Relaxed structures: P-421m BaSe3(100) on P-3m1 MgI2(0001)

1 cell of BaSe3(100) on 2 of MgI2(0001), with [001] along [11-20]; the film is strained by −1.5% and −1.7% in the plane and +1.5% along its normal. The learned potential PET-MAD placed the film on the substrate, for up to three pairs of terminations. DFT then relaxed up to 6 Å on each side of the interface, with the rest of the substrate held and the rest of the film rigid, and the same atoms of each slab alone.

The interface (7 Ba, 12 I, 6 Mg and 21 Se atoms), relaxed in r2SCAN+rVV10:
46
Lattice="4.1553 0 0 0 7.1972 0 0 0 60.48" pbc="T T F"
I 2.075 1.196 7.639
I 4.152 4.794 7.639
Mg 2.073 3.593 9.293
Mg 4.15 7.192 9.293
I 4.151 2.395 10.954
I 2.073 5.993 10.954
I 2.078 1.2 14.474
I 0 4.798 14.474
Mg 0 0 16.14
Mg 2.078 3.599 16.14
I 0 2.399 17.805
I 2.078 5.998 17.805
I 2.071 1.231 21.321
I 4.152 4.862 21.333
Mg 4.153 0.067 23.005
Mg 2.067 3.631 22.984
I 4.129 2.467 24.639
I 2.086 6.033 24.689
Se 1.863 1.03 27.654
Se 0.499 2.438 28.967
Ba 3.976 6.246 29.286
Se 1.834 3.88 30.386
Se 1.93 0.39 31.42
Ba 3.951 2.641 32.755
Se 3.274 6.212 32.832
Se 1.92 4.831 34.206
Se 1.828 1.234 35.082
Se 0.506 2.631 36.505
Ba 3.954 6.228 36.497
Se 1.832 4.033 37.913
Se 1.917 0.433 38.79
Ba 3.952 2.635 40.207
Se 3.24 6.23 40.203
Se 1.92 4.831 41.621
Se 1.828 1.234 42.497
Se 0.506 2.631 43.919
Ba 3.954 6.228 43.911
Se 1.832 4.033 45.328
Se 1.917 0.433 46.205
Ba 3.961 2.605 47.65
Se 3.253 6.224 47.573
Se 1.931 4.83 48.99
Se 1.845 1.393 50.074
Ba 3.983 6.181 51.105
Se 0.527 2.836 51.525
Se 1.879 4.255 52.831

The strained slab of P-421m BaSe3(100) alone (7 Ba and 21 Se atoms), relaxed in r2SCAN+rVV10:
28
Lattice="4.1553 0 0 0 7.1972 0 0 0 38.4" pbc="T T F"
Se 1.877 1.013 6.599
Se 0.502 2.4 7.918
Ba 3.986 6.25 8.289
Se 1.84 3.847 9.345
Se 1.932 0.387 10.416
Ba 3.955 2.638 11.738
Se 3.275 6.205 11.825
Se 1.923 4.818 13.195
Se 1.831 1.221 14.07
Se 0.509 2.618 15.493
Ba 3.957 6.215 15.485
Se 1.835 4.02 16.902
Se 1.92 0.42 17.779
Ba 3.955 2.622 19.196
Se 3.243 6.217 19.192
Se 1.923 4.818 20.61
Se 1.831 1.221 21.485
Se 0.509 2.618 22.908
Ba 3.957 6.215 22.9
Se 1.835 4.02 24.316
Se 1.92 0.42 25.194
Ba 3.964 2.592 26.638
Se 3.256 6.211 26.561
Se 1.934 4.817 27.978
Se 1.848 1.38 29.062
Ba 3.986 6.168 30.094
Se 0.53 2.823 30.513
Se 1.882 4.242 31.819
